Relaxed point defects in SbBi3K4Li8 (Pm-3m)

Each is one defect in a periodic cell, named by the atoms that it adds and removes. Nearby atoms may have rearranged, and its site needn't be the most stable one. Unless it was free, the lattice is the bulk crystal's, which may come from another functional.

One Sb vacancy (Bi9K12Li24Sb2, charge -1), relaxed in r2SCAN:
47
Lattice="7.2991 0 -7.2991 0 7.2991 -7.2991 7.2991 7.2991 7.2991" pbc="T T T"
K 7.271 7.344 -11.408
Bi 7.296 3.65 -10.948
Li 9.039 5.663 -9.273
Li 5.411 5.698 -9.171
Li 9.003 9.07 -9.171
Li 5.481 8.998 -9.112
Sb 7.228 7.389 -7.369
K 7.282 4.071 -7.33
K 3.17 7.34 -7.325
Bi 10.932 10.847 -7.295
K 7.301 10.941 -7.293
Li 5.638 2.193 -5.615
Li 8.958 2.234 -5.604
Li 1.697 5.13 -5.629
Li 5.324 5.669 -5.566
Li 5.427 9.061 -5.587
Li 12.912 12.381 -5.627
Li 9.052 9.081 -5.529
Li 9.182 5.543 -5.401
Bi 3.625 7.302 -3.675
Bi 7.288 10.836 -3.672
K 10.912 10.96 -3.66
Bi 3.652 0.006 -3.644
K 3.681 3.649 -3.636
K 10.946 3.66 -3.646
Bi 7.306 3.76 -3.618
K 7.299 7.299 -3.647
Bi 10.969 7.3 -3.619
Li 5.396 9.051 -1.908
Li 5.553 5.507 -1.762
Li 1.688 2.208 -1.686
Li 9.162 5.541 -1.706
Li 9.276 8.925 -1.74
Li 12.88 9.463 -1.682
Li 5.651 12.361 -1.685
Li 8.939 12.403 -1.671
Bi 3.667 3.747 -0.002
K 3.647 7.295 -0.002
K 11.433 7.256 0.033
K 7.311 10.505 0.025
Bi 10.944 10.947 0.003
Sb 7.374 7.195 0.068
Li 9.117 5.6 1.809
Li 5.591 5.527 1.864
Li 9.189 8.899 1.868
Li 5.537 8.935 1.978
K 7.323 7.253 4.1

One interstitial Sb atom (Bi9K12Li24Sb4, charge +1), loosely relaxed in r2SCAN:
49
Lattice="7.2991 0 -7.2991 0 7.2991 -7.2991 7.2991 7.2991 7.2991" pbc="T T T"
K 7.397 7.267 -11.245
Bi 3.69 7.316 -10.95
Li 5.708 9.115 -9.262
Li 5.728 5.386 -9.219
Li 9.121 9.017 -9.178
Li 9.102 5.519 -9.086
Sb 7.544 7.269 -7.365
Sb 1.362 7.357 -7.356
K 7.416 3.38 -7.324
Bi 3.694 3.664 -7.298
K 4.337 7.275 -7.306
K 7.339 10.961 -7.3
Bi 10.903 11.014 -7.31
Li 9.14 5.479 -5.574
Li 5.74 5.354 -5.469
Li 9.107 9.044 -5.528
Li 2.281 5.606 -5.394
Li 2.297 9.046 -5.386
Li 5.6 9.256 -5.364
Li 5.217 1.77 -5.324
Li 12.446 12.811 -5.332
Bi 7.371 3.614 -3.697
K 7.338 7.307 -3.657
Bi 10.838 7.316 -3.723
K 10.926 10.885 -3.714
Bi 0.041 3.659 -3.643
K 3.755 3.75 -3.575
Bi 3.844 7.315 -3.58
Bi 7.304 11.016 -3.604
Li 2.239 1.815 -1.961
Li 9.459 12.855 -1.979
Li 9.073 5.38 -1.926
Li 12.416 5.559 -1.937
Li 12.423 9.026 -1.916
Li 5.574 5.587 -1.761
Li 8.932 9.264 -1.842
Li 5.553 9.149 -1.743
Bi 3.777 3.624 0.014
K 3.69 7.324 -0.005
Sb 13.317 7.253 0.049
K 10.346 7.36 -0.011
K 7.271 11.229 0.038
Sb 7.135 7.359 0.059
Li 5.571 9.099 1.802
Li 8.985 5.51 1.946
Li 5.543 5.604 1.865
Li 8.99 9.239 1.939
K 3.679 3.665 3.651
K 7.291 7.355 3.931

One interstitial Sb atom (Bi9K12Li24Sb4, charge +3), loosely relaxed in r2SCAN:
49
Lattice="7.2991 0 -7.2991 0 7.2991 -7.2991 7.2991 7.2991 7.2991" pbc="T T T"
K 7.13 7.485 -10.889
Bi 7.038 3.77 -10.651
Li 8.995 9.212 -9.068
Li 5.591 5.514 -8.959
Li 8.923 5.599 -8.962
K 3.815 7.505 -7.506
K 10.95 7.367 -7.353
Bi 11.001 10.998 -7.354
Bi 3.725 3.721 -7.335
Sb 7.292 7.39 -7.293
K 7.32 3.605 -7.166
Sb 0.301 7.302 -7.235
Li 5.552 5.59 -5.543
Li 9.104 5.619 -5.511
Sb 1.92 5.652 -5.499
Li 9.103 9.106 -5.508
Li 12.677 9.199 -5.517
Li 5.503 9.277 -5.54
Li 12.793 12.722 -5.374
Li 5.28 2.107 -5.237
K 10.826 3.716 -3.68
Bi 3.588 7.417 -3.722
K 7.252 7.367 -3.696
Bi 10.927 7.385 -3.677
Bi 7.265 10.997 -3.669
K 10.772 11.142 -3.728
Bi 7.277 3.756 -3.614
K 3.8 3.921 -3.35
Li 12.444 9.285 -2.191
Li 5.444 12.541 -2.086
Li 9.065 9.061 -1.883
Li 9.05 12.932 -1.89
Li 1.852 1.947 -1.798
Li 9.119 5.653 -1.79
Li 5.618 9.327 -1.753
Li 5.618 2.074 -1.719
Li 5.673 5.531 -1.67
K 11.481 7.204 -0.179
Sb 7.225 7.362 -0.095
K 7.302 10.979 -0.031
K 7.369 3.743 0.058
Bi 3.655 3.761 0.051
Li 9.397 8.236 1.097
Li 9.072 5.544 1.72
Li 1.895 1.887 1.798
Li 5.425 5.523 1.82
Li 9.114 10.202 2.422
Bi 10.798 7.522 3.491
K 7.246 7.415 3.603

One interstitial Bi atom (Bi10K12Li24Sb3, charge +1), loosely relaxed in r2SCAN:
49
Lattice="7.2991 0 -7.2991 0 7.2991 -7.2991 7.2991 7.2991 7.2991" pbc="T T T"
K 7.393 7.294 -11.233
Li 5.691 9.106 -9.253
Li 5.735 5.405 -9.241
Li 9.092 5.508 -9.105
Li 9.148 9.024 -9.149
Sb 7.557 7.245 -7.364
Bi 1.412 7.361 -7.382
K 7.39 3.401 -7.328
Bi 3.661 3.683 -7.304
K 4.367 7.247 -7.289
K 7.322 10.948 -7.294
Bi 10.887 10.994 -7.308
Li 9.136 5.458 -5.558
Li 9.135 9.043 -5.561
Li 5.779 5.382 -5.449
Li 5.207 1.773 -5.32
Li 2.236 5.552 -5.327
Li 2.307 9.071 -5.333
Li 5.594 9.247 -5.349
Li 12.438 12.827 -5.346
Bi 7.379 3.615 -3.687
Bi 0.061 3.68 -3.655
Bi 10.846 7.313 -3.724
K 10.951 10.873 -3.729
Bi 3.684 0.016 -3.649
K 3.798 3.763 -3.574
Bi 3.854 7.312 -3.577
K 7.364 7.334 -3.649
K 3.706 10.973 -3.631
Bi 7.311 11.022 -3.607
Li 9.428 12.801 -2.059
Li 2.226 1.869 -2.038
Li 9.071 5.357 -1.925
Li 12.401 5.59 -1.905
Li 12.385 9.008 -1.898
Li 5.612 5.604 -1.778
Li 8.936 9.299 -1.825
Li 5.535 9.129 -1.728
Bi 3.756 3.579 0.009
K 3.686 7.278 -0.006
K 10.319 7.348 -0.008
K 7.233 11.231 0.029
Sb 13.302 7.292 0.064
Sb 7.12 7.352 0.062
Li 5.55 9.089 1.774
Li 8.981 5.49 1.945
Li 5.558 5.61 1.883
Li 8.997 9.272 1.919
K 7.274 7.375 3.909

One interstitial Bi atom (Bi10K12Li24Sb3, charge +3), loosely relaxed in r2SCAN:
49
Lattice="7.2991 0 -7.2991 0 7.2991 -7.2991 7.2991 7.2991 7.2991" pbc="T T T"
K 7.129 7.518 -10.89
Bi 7.191 3.752 -10.799
Li 9.065 9.237 -9.13
Li 5.668 5.528 -8.961
Li 8.969 5.628 -8.996
K 3.759 7.507 -7.509
Bi 3.739 3.769 -7.361
Sb 7.287 7.382 -7.315
K 10.905 7.375 -7.337
K 7.335 10.968 -7.269
Bi 10.981 11.009 -7.322
K 7.36 3.636 -7.216
Li 5.584 5.623 -5.592
Li 9.1 5.608 -5.504
Bi 1.849 5.677 -5.496
Li 9.141 9.156 -5.455
Li 12.641 9.157 -5.508
Li 5.458 9.259 -5.517
Li 9.059 12.607 -5.54
Li 12.813 12.809 -5.542
Li 5.37 2.06 -5.341
Li 2.21 2.803 -4.961
K 10.902 3.809 -3.663
K 7.26 7.378 -3.706
Bi 10.937 7.434 -3.661
Bi 3.608 7.477 -3.691
K 10.889 11.17 -3.68
Bi 7.308 3.76 -3.642
Bi 7.288 11.007 -3.641
K 3.884 3.984 -3.342
Li 12.57 9.223 -2.059
Li 1.861 1.965 -1.866
Li 9.085 9.104 -1.926
Li 5.527 12.64 -1.865
Li 5.579 2.041 -1.752
Li 9.068 5.604 -1.801
Li 5.533 9.299 -1.797
Li 9 12.883 -1.844
Li 5.662 5.539 -1.664
Sb 7.156 7.298 -0.138
K 11.191 7.306 -0.135
Sb 0.108 0.068 -0.033
Bi 3.652 3.759 0.039
K 7.306 10.854 -0.002
Li 9.02 7.982 1.417
Li 1.9 1.939 1.825
Li 5.464 5.55 1.767
Bi 10.81 7.541 3.497
K 7.203 7.36 3.671

One interstitial Bi atom (Bi10K12Li24Sb3, charge +2, atomic moments summing to 0.7 μB), loosely relaxed in r2SCAN:
49
Lattice="7.2991 0 -7.2991 0 7.2991 -7.2991 7.2991 7.2991 7.2991" pbc="T T T"
Bi 7.22 3.736 -10.811
K 7.007 7.654 -10.806
Li 8.971 5.661 -9.072
Li 9.121 9.236 -9.101
Li 5.597 5.502 -8.977
K 3.633 7.36 -7.4
K 10.894 7.334 -7.313
Sb 7.248 7.381 -7.298
Bi 10.995 10.993 -7.319
K 7.37 3.678 -7.23
Li 5.351 1.942 -5.583
Li 12.67 9.149 -5.6
Li 5.474 9.218 -5.551
Li 5.542 5.57 -5.549
Li 9.154 9.173 -5.483
Li 9.109 12.655 -5.482
Li 12.841 12.904 -5.539
Li 9.142 1.905 -5.433
Li 9.12 5.565 -5.446
Bi 1.654 5.773 -5.166
Li 2.243 3.022 -5.134
K 7.298 7.411 -3.711
Bi 10.944 7.404 -3.71
Bi 7.306 11.009 -3.664
K 10.953 11.092 -3.694
Bi 7.346 3.791 -3.634
K 10.96 3.769 -3.644
Bi 3.694 7.457 -3.578
K 3.93 3.858 -3.351
Li 1.814 1.899 -1.863
Li 9.052 5.575 -1.883
Li 12.653 9.127 -1.877
Li 9.149 9.152 -1.91
Li 5.59 12.742 -1.889
Li 9.007 12.907 -1.932
Li 5.639 5.613 -1.717
Li 5.561 9.267 -1.749
Li 5.501 1.984 -1.561
K 11.084 7.226 -0.192
Sb 14.579 7.451 -0.163
Bi 11.073 10.954 -0.165
Sb 7.192 7.315 -0.117
K 7.351 3.718 0.02
K 7.356 10.964 -0.027
Bi 3.648 3.71 0.058
Li 9.077 8.119 1.429
Li 5.453 5.529 1.768
Bi 10.815 7.491 3.51
K 7.198 7.395 3.583

Sb in place of one K atom (Bi9K11Li24Sb4, charge -4), loosely relaxed in r2SCAN:
48
Lattice="7.2991 0 -7.2991 0 7.2991 -7.2991 7.2991 7.2991 7.2991" pbc="T T T"
K 7.296 7.291 -10.944
Li 12.783 12.775 -9.092
Li 9.182 9.029 -9.02
Li 9.31 5.692 -8.913
Li 5.197 5.79 -8.832
Li 5.189 8.798 -8.8
K 7.305 3.645 -7.288
Sb 3.674 7.301 -7.326
Sb 7.641 7.348 -7.279
K 7.25 10.899 -7.326
Bi 10.951 10.949 -7.306
Li 2.14 5.832 -5.844
Li 5.188 5.8 -5.8
Li 2.114 8.753 -5.812
Li 5.165 8.813 -5.831
Li 5.285 1.606 -5.672
Li 9.187 5.564 -5.554
Li 12.706 12.864 -5.573
Li 9.121 9.11 -5.504
K 3.636 3.652 -3.658
Bi 7.304 3.7 -3.653
K 7.218 7.305 -3.75
K 3.628 10.882 -3.73
Bi 10.955 7.293 -3.646
Bi 7.298 10.948 -3.648
Bi 14.574 10.889 -3.628
K 10.964 11 -3.584
Bi 3.651 7.339 -3.4
Li 9 5.405 -1.945
Li 5.487 9.121 -1.818
Li 9.087 9.098 -1.807
Li 5.427 5.561 -1.737
Li 12.725 9.046 -1.739
Li 2.12 1.494 -1.523
Li 9.443 13.064 -1.493
K 10.791 7.137 -0.16
Bi 3.72 3.953 0.028
Sb 14.27 7.249 0.007
Sb 7.296 7.299 -0.005
Bi 10.877 10.637 -0.026
K 7.35 11 0.042
K 3.819 7.459 0.146
Li 9.163 9.016 1.721
Li 5.506 5.5 1.81
Li 9.108 5.48 1.808
Li 5.604 9.181 1.94
Bi 10.925 7.251 3.368
K 7.378 7.291 3.755

Sb in place of one K atom (Bi9K11Li24Sb4, charge -3, atomic moments summing to 0.5 μB), relaxed in r2SCAN:
48
Lattice="7.2991 0 -7.2991 0 7.2991 -7.2991 7.2991 7.2991 7.2991" pbc="T T T"
K 7.324 7.168 -10.899
Li 9.077 9.135 -9.145
Li 12.811 12.75 -9.008
Li 5.029 5.9 -8.865
Li 5.176 8.785 -8.942
Sb 2.917 7.438 -7.962
Sb 7.398 7.321 -7.302
Bi 10.917 10.913 -7.303
K 7.175 3.773 -7.169
K 10.97 7.46 -7.245
K 7.214 10.861 -7.208
Sb 14.163 14.445 -7.014
Li 4.734 6.107 -6.222
Li 4.617 8.694 -6.234
Li 2.01 5.902 -5.908
Li 1.805 8.838 -5.746
Li 5.429 1.656 -5.561
Li 12.677 12.715 -5.549
Li 9.223 5.475 -5.442
Li 9.13 9.141 -5.427
Li 9.158 12.72 -5.384
Bi 11.172 14.497 -3.969
K 3.891 3.771 -3.78
K 7.162 7.262 -3.845
K 3.821 10.838 -3.751
Bi 7.462 3.599 -3.605
Bi 3.68 7.311 -3.579
Bi 11.024 7.256 -3.619
K 11.168 10.854 -3.612
Bi 0.136 3.469 -3.52
Bi 7.467 10.977 -3.494
Li 9.092 5.309 -1.924
Li 5.599 9.084 -1.755
Li 9.098 9.11 -1.792
Li 2.111 2.39 -1.684
Li 1.935 5.537 -1.744
Li 5.544 5.59 -1.675
Li 12.852 8.963 -1.642
Li 9.381 12.42 -1.623
K 10.779 7.166 -0.109
Bi 3.75 4.025 0.037
Bi 10.948 10.684 0.031
Sb 7.311 7.294 0.052
K 7.319 10.913 0.201
Li 5.597 5.693 1.87
Li 9.221 9.031 1.899
Li 5.812 8.814 2.085
K 7.736 7.26 4.176

Sb in place of one Li atom (Bi9K12Li23Sb4, charge -4), loosely relaxed in r2SCAN:
48
Lattice="7.2991 0 -7.2991 0 7.2991 -7.2991 7.2991 7.2991 7.2991" pbc="T T T"
K 7.431 7.453 -10.806
K 10.821 10.825 -10.776
Li 5.567 5.569 -9.429
Li 9.123 9.103 -8.892
Sb 14.106 14.133 -7.703
K 7.081 3.888 -7.503
K 3.971 7.075 -7.421
Sb 7.369 7.316 -7.39
Bi 10.893 10.89 -7.188
K 10.937 7.298 -7.14
K 7.304 10.911 -7.138
Li 1.548 6.334 -5.864
Li 6.373 1.561 -5.849
Li 9.188 4.439 -5.606
Li 4.436 9.234 -5.601
Li 9.142 9.124 -5.504
Li 12.794 12.804 -5.524
Li 12.798 9.129 -5.41
Li 9.12 12.785 -5.396
Li 5.54 5.472 -5.169
K 7.357 7.367 -3.895
K 3.629 3.644 -3.734
Bi 14.563 10.968 -3.681
Bi 10.922 7.313 -3.631
Bi 7.315 10.941 -3.625
K 10.921 10.923 -3.6
Bi 10.949 14.571 -3.632
Bi 7.221 3.918 -3.325
Bi 3.933 7.216 -3.336
Li 12.599 5.337 -1.988
Li 5.549 2.078 -1.794
Li 2.062 5.571 -1.781
Li 8.923 5.602 -1.751
Li 12.722 8.944 -1.826
Li 8.978 12.773 -1.814
Li 5.693 5.683 -1.702
Li 5.597 8.923 -1.75
Li 9.103 9.082 -1.74
Li 1.864 1.772 -1.312
Bi 4.023 4.018 -0.236
K 7.28 10.916 0.035
Bi 10.901 10.897 -0.031
K 10.901 7.283 0.071
Sb 7.401 7.396 0.122
Sb 1.758 1.727 1.369
Li 5.454 5.437 1.833
Li 9.116 9.135 1.776
K 7.333 7.337 3.658

Sb in place of one Li atom (Bi9K12Li23Sb4, charge -3, atomic moments summing to 0.5 μB), loosely relaxed in r2SCAN:
48
Lattice="7.2991 0 -7.2991 0 7.2991 -7.2991 7.2991 7.2991 7.2991" pbc="T T T"
K 7.333 7.237 -10.934
K 10.757 10.878 -10.713
Li 5.169 5.204 -9.5
Li 9.161 8.981 -9.019
Li 12.59 12.621 -9.039
K 7.162 4.051 -7.57
Sb 14.174 14.234 -7.482
K 4.219 7.277 -7.447
Sb 7.588 7.368 -7.406
Bi 3.641 3.7 -7.324
K 7.418 10.95 -7.188
Bi 10.929 10.893 -7.199
Li 1.897 6.684 -5.87
Li 6.639 1.904 -5.746
Li 9.24 4.933 -5.586
Li 9.132 8.98 -5.613
Li 12.657 12.676 -5.507
Li 12.812 9.17 -5.429
Li 4.832 9.381 -5.415
Li 5.273 5.214 -5.137
K 7.269 7.291 -3.958
K 3.423 3.498 -3.681
K 10.712 10.765 -3.652
Bi 14.42 10.793 -3.653
Bi 10.847 7.208 -3.62
Bi 7.176 10.87 -3.625
Bi 10.804 14.47 -3.594
Bi 7.161 3.822 -3.434
Bi 3.842 7.172 -3.432
Li 5.665 2.101 -1.863
Li 5.662 5.639 -1.853
Li 8.95 5.649 -1.803
Li 5.596 9.013 -1.824
Li 8.976 8.978 -1.752
Li 12.767 9.043 -1.793
Li 2.184 5.687 -1.712
Li 9.087 12.86 -1.717
Li 1.492 1.425 -1.279
Bi 4.105 3.991 -0.284
K 3.82 7.328 0.137
Sb 7.388 7.359 0.074
K 10.941 7.418 0.141
K 7.391 10.976 0.11
Sb 2.06 2.116 1.236
Li 5.427 5.323 1.882
Li 9.13 5.543 1.866
Li 8.93 8.967 1.881
K 7.166 7.175 3.699

Bi in place of one K atom (Bi10K11Li24Sb3, charge -4), loosely relaxed in r2SCAN:
48
Lattice="7.2991 0 -7.2991 0 7.2991 -7.2991 7.2991 7.2991 7.2991" pbc="T T T"
K 7.46 7.272 -11.198
Li 9.173 8.993 -9.179
Li 4.808 5.997 -8.547
Li 4.877 8.556 -8.468
K 7.163 3.654 -7.517
Sb 7.439 7.291 -7.417
Bi 10.908 10.936 -7.29
K 10.92 7.47 -7.097
Bi 3.022 7.359 -6.862
Li 5.327 1.546 -5.802
Li 5.134 5.971 -5.808
Li 5.14 8.758 -5.747
Li 12.688 12.944 -5.701
Li 9.154 5.387 -5.586
Li 2.219 5.185 -5.475
Li 9.019 9.196 -5.487
Li 9.1 12.666 -5.408
Bi 0.228 3.605 -3.773
Bi 7.601 3.606 -3.797
Bi 11.056 14.571 -3.805
K 7.304 7.211 -3.742
Bi 10.898 7.291 -3.7
K 3.872 10.811 -3.683
Bi 7.384 10.927 -3.693
K 11.144 11.042 -3.591
K 4.083 3.581 -3.533
Bi 3.915 7.265 -3.234
Li 9.185 5.28 -2.035
Li 12.589 5.581 -1.855
Li 9.118 9.171 -1.9
Li 2.022 5.584 -1.782
Li 12.474 8.851 -1.776
Li 5.61 8.976 -1.674
Li 2.009 1.576 -1.645
Li 5.461 5.803 -1.452
Li 9.243 13.143 -1.496
Sb 13.982 7.24 -0.265
K 7.233 3.545 -0.179
K 10.609 7.154 -0.07
Bi 10.91 10.676 -0.085
K 7.336 11.097 -0.062
Bi 3.787 3.943 -0.007
Sb 7.274 7.339 0.087
Li 2.027 2.205 1.616
Li 5.556 5.533 1.751
Li 5.699 9.169 1.84
Li 9.23 9.198 1.839
K 7.369 7.3 3.693

Bi in place of one K atom (Bi10K11Li24Sb3, charge -3, atomic moments summing to 0.6 μB), loosely relaxed in r2SCAN:
48
Lattice="7.2991 0 -7.2991 0 7.2991 -7.2991 7.2991 7.2991 7.2991" pbc="T T T"
K 7.444 7.292 -11.156
Li 9.144 9.059 -9.2
Li 4.77 5.996 -8.499
Li 4.71 8.533 -8.4
K 7.158 3.721 -7.52
Sb 7.334 7.31 -7.387
Bi 10.934 10.942 -7.308
K 10.889 7.44 -7.181
Bi 2.753 7.298 -6.659
Li 5.411 1.611 -5.758
Li 5.112 5.875 -5.774
Li 9.264 2.327 -5.665
Li 5.145 8.736 -5.735
Li 9.156 5.414 -5.558
Li 12.76 12.902 -5.647
Li 9.053 9.219 -5.482
Li 2.187 5.018 -5.363
Li 9.098 12.67 -5.446
Bi 0.194 3.599 -3.759
Bi 7.582 3.652 -3.78
K 7.334 7.243 -3.754
Bi 11.044 14.572 -3.751
Bi 10.934 7.299 -3.72
K 3.874 10.834 -3.683
Bi 7.396 10.952 -3.679
K 11.134 11.033 -3.603
K 4.097 3.527 -3.502
Bi 3.933 7.261 -3.291
Li 9.18 5.329 -1.999
Li 1.976 5.523 -1.86
Li 12.688 5.544 -1.907
Li 9.134 9.144 -1.878
Li 12.583 8.934 -1.846
Li 5.655 9.01 -1.7
Li 1.945 1.602 -1.621
Li 9.298 13.077 -1.62
Li 5.532 5.754 -1.536
Sb 14.081 7.278 -0.301
K 7.214 3.533 -0.166
K 10.72 7.17 -0.063
Bi 10.951 10.681 -0.066
K 7.379 11.112 -0.062
Bi 3.747 3.92 -0.027
Sb 7.326 7.323 0.037
Li 5.548 5.556 1.729
Li 5.66 9.153 1.789
Li 9.22 9.169 1.83
K 7.373 7.304 3.638

Bi in place of one Li atom (Bi10K12Li23Sb3, charge -4), relaxed in r2SCAN:
48
Lattice="7.2991 0 -7.2991 0 7.2991 -7.2991 7.2991 7.2991 7.2991" pbc="T T T"
K 7.322 7.35 -10.772
K 10.828 10.722 -10.793
Li 5.283 5.266 -9.463
Li 12.575 12.548 -9.27
Li 9.04 9.139 -8.932
K 3.969 7.234 -7.588
K 7.149 4.132 -7.37
Sb 7.327 7.519 -7.331
Bi 10.922 10.901 -7.224
K 10.944 7.361 -7.148
Li 6.367 1.523 -5.953
Li 1.63 6.37 -5.9
Li 9.012 9.092 -5.587
Li 4.822 9.201 -5.608
Li 12.725 12.764 -5.561
Li 9.297 4.667 -5.472
Li 9.221 12.828 -5.456
Li 5.334 5.476 -5.112
K 7.336 7.341 -3.868
Bi 10.901 7.248 -3.654
K 10.836 10.787 -3.693
Bi 10.908 14.457 -3.729
K 3.602 3.497 -3.634
Bi 7.277 10.884 -3.633
Bi 14.536 10.866 -3.614
Bi 7.223 3.937 -3.344
Bi 3.878 7.209 -3.338
Li 8.998 12.733 -1.867
Li 2.165 5.562 -1.763
Li 8.985 5.61 -1.84
Li 5.62 8.94 -1.769
Li 12.81 9.015 -1.837
Li 5.68 5.703 -1.69
Li 9.057 9.091 -1.748
Li 5.732 2.229 -1.645
Li 1.314 1.514 -1.28
Sb 6.812 14.073 -0.448
Bi 4.049 4.055 -0.152
K 10.923 7.318 -0.011
Bi 10.938 10.955 -0.033
Sb 7.436 7.441 0.073
K 7.325 10.916 0.075
K 7.382 3.807 0.18
Bi 1.782 1.806 1.402
Li 9.108 9.055 1.793
Li 5.341 5.397 1.908
Li 5.546 9.123 1.857
K 7.264 7.212 3.571

Bi in place of one Li atom (Bi10K12Li23Sb3, charge -3, atomic moments summing to 0.6 μB), loosely relaxed in r2SCAN:
48
Lattice="7.2991 0 -7.2991 0 7.2991 -7.2991 7.2991 7.2991 7.2991" pbc="T T T"
K 7.304 7.35 -10.92
K 10.861 10.739 -10.804
Li 5.235 5.254 -9.511
Li 12.622 12.572 -9.11
Li 9.038 9.106 -8.973
K 3.989 7.23 -7.601
K 7.14 4.208 -7.462
Sb 14.197 14.164 -7.531
Sb 7.34 7.537 -7.355
K 10.946 7.349 -7.179
Bi 10.918 10.88 -7.229
Li 6.358 1.871 -5.849
Li 1.897 6.453 -5.757
Li 9.01 9.077 -5.582
Li 5.059 9.192 -5.595
Li 12.673 12.715 -5.536
Li 9.275 4.893 -5.43
Li 9.187 12.807 -5.434
Li 5.265 5.38 -5.148
K 7.3 7.296 -3.857
K 3.544 3.434 -3.657
K 10.803 10.738 -3.67
Bi 10.846 14.428 -3.697
Bi 10.88 7.19 -3.638
Bi 14.502 10.819 -3.603
Bi 7.244 10.86 -3.611
Bi 7.169 3.834 -3.416
Bi 3.807 7.179 -3.415
Li 9.011 5.552 -1.86
Li 2.136 5.536 -1.834
Li 5.62 5.645 -1.792
Li 5.592 8.968 -1.764
Li 12.813 9.037 -1.762
Li 9.016 12.745 -1.815
Li 5.719 2.157 -1.686
Li 9.009 9.04 -1.737
Li 1.316 1.552 -1.381
Bi 4.036 4.006 -0.176
K 10.929 7.325 0.036
Bi 10.953 10.94 -0.017
K 7.399 3.795 0.146
Sb 7.381 7.384 0.068
K 7.369 10.934 0.133
Bi 1.951 2.05 1.215
Li 9.042 8.975 1.826
Li 5.377 5.409 1.893
Li 5.535 9.099 1.85
K 7.212 7.174 3.654

K in place of one Sb atom (Bi9K13Li24Sb2, charge +4), relaxed in r2SCAN:
48
Lattice="7.2991 0 -7.2991 0 7.2991 -7.2991 7.2991 7.2991 7.2991" pbc="T T T"
K 7.298 7.291 -10.86
Li 12.488 12.466 -9.379
Li 5.46 5.468 -9.136
Li 9.1 9.089 -9.129
Li 9.077 5.57 -9.037
Li 5.57 9.062 -9.035
K 7.287 3.729 -7.314
K 3.725 7.285 -7.307
Sb 7.314 7.31 -7.282
K 10.939 7.29 -7.303
K 7.296 10.936 -7.303
Bi 11.013 11.009 -7.33
K 14.528 14.515 -7.308
Li 8.986 8.967 -5.594
Li 9.092 5.476 -5.506
Li 5.565 5.564 -5.532
Li 5.476 9.077 -5.51
Li 5.135 2.145 -5.169
Li 2.146 5.107 -5.162
Li 12.444 12.43 -5.15
K 10.716 10.729 -3.88
Bi 7.315 3.569 -3.729
Bi 3.576 7.31 -3.722
K 7.291 7.286 -3.654
Bi 10.952 14.595 -3.655
Bi 11.02 7.274 -3.585
Bi 7.276 11.017 -3.576
K 3.875 3.853 -3.426
Li 12.456 9.486 -2.151
Li 2.138 2.147 -2.14
Li 9.47 12.439 -2.135
Li 9.108 5.488 -1.812
Li 9.021 9.015 -1.799
Li 5.483 9.096 -1.812
Li 5.593 5.604 -1.706
Bi 3.582 3.579 0.015
Sb 7.266 7.263 -0.032
K 10.826 7.306 -0.004
K 7.307 10.812 0.004
Bi 10.946 10.941 -0.002
Li 9.016 5.514 1.73
Li 5.506 9.003 1.732
Li 5.501 5.503 1.813
Li 9.159 9.145 1.857
Li 2.087 2.105 2.054
K 7.303 7.3 3.55
K 3.646 3.64 3.635
Bi 7.3 10.948 3.643

K in place of one Sb atom (Bi9K13Li24Sb2, charge -2, atomic moments summing to 0.8 μB), relaxed in r2SCAN:
48
Lattice="7.2991 0 -7.2991 0 7.2991 -7.2991 7.2991 7.2991 7.2991" pbc="T T T"
K 7.305 7.282 -11.015
Li 5.506 5.42 -9.142
Li 9.069 5.506 -9.104
Li 5.546 9.055 -9.121
Li 9.074 9.058 -9.093
K 7.32 3.623 -7.299
Sb 7.272 7.244 -7.346
K 3.692 7.276 -7.312
Bi 10.861 10.887 -7.318
K 14.586 14.582 -7.303
Li 8.988 8.962 -5.598
Li 5.543 5.473 -5.542
Li 9.095 5.505 -5.507
Li 5.513 9.088 -5.522
Li 5.331 1.949 -5.4
Li 2.013 5.353 -5.388
Li 1.985 9.21 -5.404
Li 12.58 12.625 -5.386
K 7.29 7.288 -3.656
Bi 10.868 7.276 -3.705
K 10.834 10.845 -3.738
K 3.639 10.933 -3.656
Bi 7.263 10.882 -3.726
Bi 10.943 14.589 -3.654
K 3.74 3.719 -3.57
Bi 7.321 3.694 -3.589
Bi 3.714 7.297 -3.603
Li 2.003 1.94 -1.908
Li 12.592 5.362 -1.922
Li 12.58 9.232 -1.919
Li 9.269 12.642 -1.911
Li 9.079 5.497 -1.796
Li 5.493 9.074 -1.802
Li 9.04 9.095 -1.759
Li 5.592 5.609 -1.72
K 7.297 3.646 -0.006
Bi 3.728 3.692 0.01
K 3.649 7.289 -0.003
Sb 7.318 7.337 0.036
K 10.903 7.3 0.007
Bi 10.944 10.94 -0.004
K 7.271 10.966 -0.016
Li 5.508 5.51 1.792
Li 9.046 5.529 1.818
Li 5.528 9.083 1.793
Li 9.071 9.155 1.825
Bi 7.293 10.937 3.645
K 7.28 7.295 3.706
